Relaxed structures from a DFT study of Al(N(CH3)2) adsorbed on Al/Sc-terminated Al3Sc(111)

They can include metastable forms and reference structures, such as a clean host or a free molecule. Learned potentials proposed many of the starting structures, and made any amorphous part.

A slab (Al49C2H6NSc16), relaxed in rev-vdW-DF2 with the first 32 atoms held:
74
Lattice="11.5808 0 0 -5.7904 10.0292 0 0 0 25" pbc="T T F"
Sc 0 0 6
Al 2.895 0 6
Sc 5.79 0 6
Al 8.686 0 6
Al -1.448 2.507 6
Al 1.448 2.507 6
Al 4.343 2.507 6
Al 7.238 2.507 6
Sc -2.895 5.015 6
Al 0 5.015 6
Sc 2.895 5.015 6
Al 5.79 5.015 6
Al -4.343 7.522 6
Al -1.448 7.522 6
Al 1.448 7.522 6
Al 4.343 7.522 6
Al 1.448 0.836 8.364
Al 4.343 0.836 8.364
Al 7.238 0.836 8.364
Al 10.133 0.836 8.364
Sc 0 3.343 8.364
Al 2.895 3.343 8.364
Sc 5.79 3.343 8.364
Al 8.686 3.343 8.364
Al -1.448 5.85 8.364
Al 1.448 5.85 8.364
Al 4.343 5.85 8.364
Al 7.238 5.85 8.364
Sc -2.895 8.358 8.364
Al 0 8.358 8.364
Sc 2.895 8.358 8.364
Al 5.79 8.358 8.364
Sc 2.89 1.676 10.701
Sc 8.687 1.675 10.702
Sc -0.001 6.682 10.702
Sc 5.789 6.686 10.719
Al -0.005 1.697 10.791
Al 5.787 1.709 10.775
Al -1.432 4.169 10.789
Al 1.42 4.167 10.789
Al 4.344 4.166 10.762
Al 7.229 4.164 10.765
Al -2.885 6.698 10.757
Al 2.882 6.7 10.76
Al -4.33 9.199 10.76
Al -1.483 9.177 10.776
Al 1.473 9.178 10.771
Al 4.322 9.196 10.766
Sc 5.789 0.001 13.053
Al 5.782 4.867 13.146
Sc 2.912 5.026 13.105
Sc 8.658 5.032 13.115
Al -4.206 7.608 13.121
Al 4.216 7.592 13.137
Sc 5.79 10.003 13.109
Al 2.909 0.016 13.248
Al 8.66 0.01 13.237
Al 4.337 2.492 13.241
Al 7.243 2.479 13.247
Al -0.01 4.993 13.247
Al -1.419 7.533 13.248
Al 1.428 7.539 13.237
Al -1.435 2.525 13.251
Al 1.433 2.515 13.259
Al 5.827 6.689 15.011
N 5.808 6.73 16.806
H 5.745 8.836 16.903
H 5.856 4.631 17.01
C 5.824 5.538 17.634
C 5.763 7.961 17.573
H 4.861 8.01 18.214
H 6.646 8.062 18.235
H 4.923 5.475 18.277
H 6.707 5.519 18.303

A slab (Al49C2H6NSc16), relaxed in rev-vdW-DF2 with the first 32 atoms held:
74
Lattice="11.5808 0 0 -5.7904 10.0292 0 0 0 25" pbc="T T F"
Sc 0 0 6
Al 2.895 0 6
Sc 5.79 0 6
Al 8.686 0 6
Al -1.448 2.507 6
Al 1.448 2.507 6
Al 4.343 2.507 6
Al 7.238 2.507 6
Sc -2.895 5.015 6
Al 0 5.015 6
Sc 2.895 5.015 6
Al 5.79 5.015 6
Al -4.343 7.522 6
Al -1.448 7.522 6
Al 1.448 7.522 6
Al 4.343 7.522 6
Al 1.448 0.836 8.364
Al 4.343 0.836 8.364
Al 7.238 0.836 8.364
Al 10.133 0.836 8.364
Sc 0 3.343 8.364
Al 2.895 3.343 8.364
Sc 5.79 3.343 8.364
Al 8.686 3.343 8.364
Al -1.448 5.85 8.364
Al 1.448 5.85 8.364
Al 4.343 5.85 8.364
Al 7.238 5.85 8.364
Sc -2.895 8.358 8.364
Al 0 8.358 8.364
Sc 2.895 8.358 8.364
Al 5.79 8.358 8.364
Sc 2.887 1.676 10.698
Sc 8.688 1.666 10.701
Al 4.339 4.164 10.746
Sc 0.006 6.687 10.701
Al -4.332 9.204 10.746
Al -0.009 1.714 10.778
Al 5.787 1.709 10.763
Al -1.447 4.179 10.811
Al 1.407 4.165 10.778
Al 7.239 4.175 10.79
Al -2.892 6.687 10.79
Al 2.89 6.719 10.777
Sc 5.781 6.692 10.759
Al -1.482 9.178 10.763
Al 1.478 9.176 10.76
Al 4.312 9.181 10.777
Sc 0.011 10.023 13.041
Sc -0.002 0.009 13.079
Al 5.725 4.872 13.109
Sc 2.887 5.012 13.079
Al -4.252 7.65 13.109
Al 2.91 0.017 13.225
Al -1.429 2.523 13.232
Al 4.336 2.486 13.225
Al 7.217 2.455 13.172
Al -0.005 4.99 13.232
Al 1.477 7.538 13.244
Al -1.413 7.566 13.172
Al 2.896 9.995 13.244
Al 1.432 2.516 13.257
Sc 8.635 5.044 13.325
Al 4.37 7.506 13.32
Al 6.614 6.21 15.139
N 8.188 5.3 15.733
H 7.19 3.439 15.989
H -2.272 7.09 15.987
H 8.94 3.393 16.328
H -1.365 5.594 16.327
C 8.025 4.008 16.424
C -2.352 6.083 16.423
H 7.826 4.154 17.502
H -2.577 6.184 17.501

A slab (Al49C2H6NSc16), relaxed in rev-vdW-DF2 with the first 32 atoms held:
74
Lattice="11.5808 0 0 -5.7904 10.0292 0 0 0 25" pbc="T T F"
Sc 0 0 6
Al 2.895 0 6
Sc 5.79 0 6
Al 8.686 0 6
Al -1.448 2.507 6
Al 1.448 2.507 6
Al 4.343 2.507 6
Al 7.238 2.507 6
Sc -2.895 5.015 6
Al 0 5.015 6
Sc 2.895 5.015 6
Al 5.79 5.015 6
Al -4.343 7.522 6
Al -1.448 7.522 6
Al 1.448 7.522 6
Al 4.343 7.522 6
Al 1.448 0.836 8.364
Al 4.343 0.836 8.364
Al 7.238 0.836 8.364
Al 10.133 0.836 8.364
Sc 0 3.343 8.364
Al 2.895 3.343 8.364
Sc 5.79 3.343 8.364
Al 8.686 3.343 8.364
Al -1.448 5.85 8.364
Al 1.448 5.85 8.364
Al 4.343 5.85 8.364
Al 7.238 5.85 8.364
Sc -2.895 8.358 8.364
Al 0 8.358 8.364
Sc 2.895 8.358 8.364
Al 5.79 8.358 8.364
Sc 2.888 1.674 10.701
Sc 8.688 1.675 10.703
Sc -0.002 6.684 10.702
Sc 5.79 6.687 10.719
Al -0.004 1.702 10.789
Al 5.787 1.711 10.776
Al -1.431 4.171 10.789
Al 1.423 4.171 10.791
Al 4.345 4.165 10.76
Al 7.232 4.164 10.758
Al -2.887 6.702 10.765
Al 2.883 6.703 10.767
Al -4.331 9.199 10.761
Al -1.482 9.177 10.775
Al 1.473 9.179 10.771
Al 4.325 9.199 10.76
Sc 5.789 0.001 13.053
Al 5.785 4.856 13.125
Sc 2.918 5.028 13.11
Sc 8.657 5.03 13.115
Al -4.219 7.603 13.146
Al 4.218 7.597 13.136
Sc 5.789 10.009 13.105
Al 2.905 0.013 13.242
Al 8.66 0.009 13.237
Al -1.433 2.526 13.248
Al 4.337 2.489 13.246
Al 7.243 2.478 13.249
Al -1.421 7.532 13.246
Al 1.426 7.539 13.238
Al 1.434 2.517 13.258
Al -0.008 4.995 13.251
Al 5.803 6.665 15.013
N 5.751 6.682 16.809
H 3.779 5.939 16.905
H -3.876 7.449 17.017
C 4.596 6.252 17.574
C 6.854 7.128 17.639
H 4.839 5.396 18.235
H 4.208 7.067 18.217
H 7.211 6.322 18.311
H 6.562 7.984 18.279

A slab (Al49C2H6NSc16), relaxed in rev-vdW-DF2 with the first 32 atoms held:
74
Lattice="11.5808 0 0 -5.7904 10.0292 0 0 0 25" pbc="T T F"
Sc 0 0 6
Al 2.895 0 6
Sc 5.79 0 6
Al 8.686 0 6
Al -1.448 2.507 6
Al 1.448 2.507 6
Al 4.343 2.507 6
Al 7.238 2.507 6
Sc -2.895 5.015 6
Al 0 5.015 6
Sc 2.895 5.015 6
Al 5.79 5.015 6
Al -4.343 7.522 6
Al -1.448 7.522 6
Al 1.448 7.522 6
Al 4.343 7.522 6
Al 1.448 0.836 8.364
Al 4.343 0.836 8.364
Al 7.238 0.836 8.364
Al 10.133 0.836 8.364
Sc 0 3.343 8.364
Al 2.895 3.343 8.364
Sc 5.79 3.343 8.364
Al 8.686 3.343 8.364
Al -1.448 5.85 8.364
Al 1.448 5.85 8.364
Al 4.343 5.85 8.364
Al 7.238 5.85 8.364
Sc -2.895 8.358 8.364
Al 0 8.358 8.364
Sc 2.895 8.358 8.364
Al 5.79 8.358 8.364
Sc 2.907 1.674 10.706
Al -1.444 4.201 10.715
Sc -0.01 6.692 10.709
Sc 5.794 6.674 10.706
Al 1.43 9.179 10.715
Al 0.011 1.689 10.769
Al 5.778 1.697 10.754
Al 1.416 4.165 10.774
Al 4.381 4.157 10.765
Al 7.21 4.177 10.754
Al -2.904 6.739 10.758
Al 2.892 6.721 10.774
Al -4.351 9.198 10.802
Al -1.497 9.174 10.758
Al 4.333 9.175 10.769
Sc 8.672 1.68 10.871
Sc -2.885 5.046 13.024
Sc 2.918 5.002 13.041
Sc -0.022 10.004 13.024
Al -1.21 2.755 13.07
Al 2.8 9.701 13.069
Sc 11.499 0.048 13.171
Al 1.527 2.52 13.246
Al 4.365 2.501 13.224
Al 5.807 4.999 13.224
Al 4.371 7.447 13.246
Al -4.338 7.562 13.245
Al -2.928 10.006 13.245
Al 0.038 5.084 13.267
Al -1.49 7.546 13.262
Al 1.407 7.455 13.267
Al 7.148 2.559 13.521
Al 9.305 1.314 14.903
N 7.685 2.245 15.507
H 6.577 0.441 15.74
H 8.685 4.109 15.75
C 6.725 1.405 16.257
H 5.749 1.911 16.347
C 7.926 3.494 16.263
H 6.997 4.082 16.353
H 7.102 1.182 17.271
H 8.305 3.275 17.278

A slab (Al49C2H6NSc16), relaxed in rev-vdW-DF2 with the first 32 atoms held:
74
Lattice="11.5808 0 0 -5.7904 10.0292 0 0 0 25" pbc="T T F"
Sc 0 0 6
Al 2.895 0 6
Sc 5.79 0 6
Al 8.686 0 6
Al -1.448 2.507 6
Al 1.448 2.507 6
Al 4.343 2.507 6
Al 7.238 2.507 6
Sc -2.895 5.015 6
Al 0 5.015 6
Sc 2.895 5.015 6
Al 5.79 5.015 6
Al -4.343 7.522 6
Al -1.448 7.522 6
Al 1.448 7.522 6
Al 4.343 7.522 6
Al 1.448 0.836 8.364
Al 4.343 0.836 8.364
Al 7.238 0.836 8.364
Al 10.133 0.836 8.364
Sc 0 3.343 8.364
Al 2.895 3.343 8.364
Sc 5.79 3.343 8.364
Al 8.686 3.343 8.364
Al -1.448 5.85 8.364
Al 1.448 5.85 8.364
Al 4.343 5.85 8.364
Al 7.238 5.85 8.364
Sc -2.895 8.358 8.364
Al 0 8.358 8.364
Sc 2.895 8.358 8.364
Al 5.79 8.358 8.364
Sc 2.884 1.668 10.712
Sc 8.694 1.667 10.71
Sc -0.003 6.688 10.705
Sc 5.788 6.698 10.712
Al -0.002 1.71 10.772
Al 5.789 1.702 10.771
Al -1.426 4.175 10.769
Al 1.418 4.172 10.776
Al 4.364 4.167 10.774
Al 7.211 4.165 10.771
Al -2.892 6.716 10.77
Al 2.886 6.715 10.776
Al -4.318 9.179 10.768
Al -1.472 9.176 10.77
Al 1.462 9.177 10.769
Al 4.309 9.176 10.772
Sc 5.787 0.018 13.09
Sc 11.575 0.004 13.058
Al 4.174 2.413 13.147
Sc 2.913 5.005 13.101
Sc 8.668 5.008 13.09
Al 5.788 5.208 13.147
Al 7.398 2.415 13.159
Al -1.391 2.537 13.23
Al 1.387 2.525 13.244
Al -0.005 5.009 13.247
Al -1.452 7.525 13.248
Al 1.45 7.529 13.247
Al -4.301 7.568 13.236
Al 4.297 7.566 13.244
Al -2.914 9.97 13.236
Al 2.898 9.966 13.23
Al 5.746 3.369 14.951
N 5.736 3.374 16.744
H 4.696 1.544 16.898
H 6.769 5.208 16.901
C 5.159 2.309 17.542
C 6.352 4.417 17.543
H 5.923 1.807 18.169
H 4.375 2.693 18.223
H 7.175 4.019 18.17
H 5.618 4.891 18.224
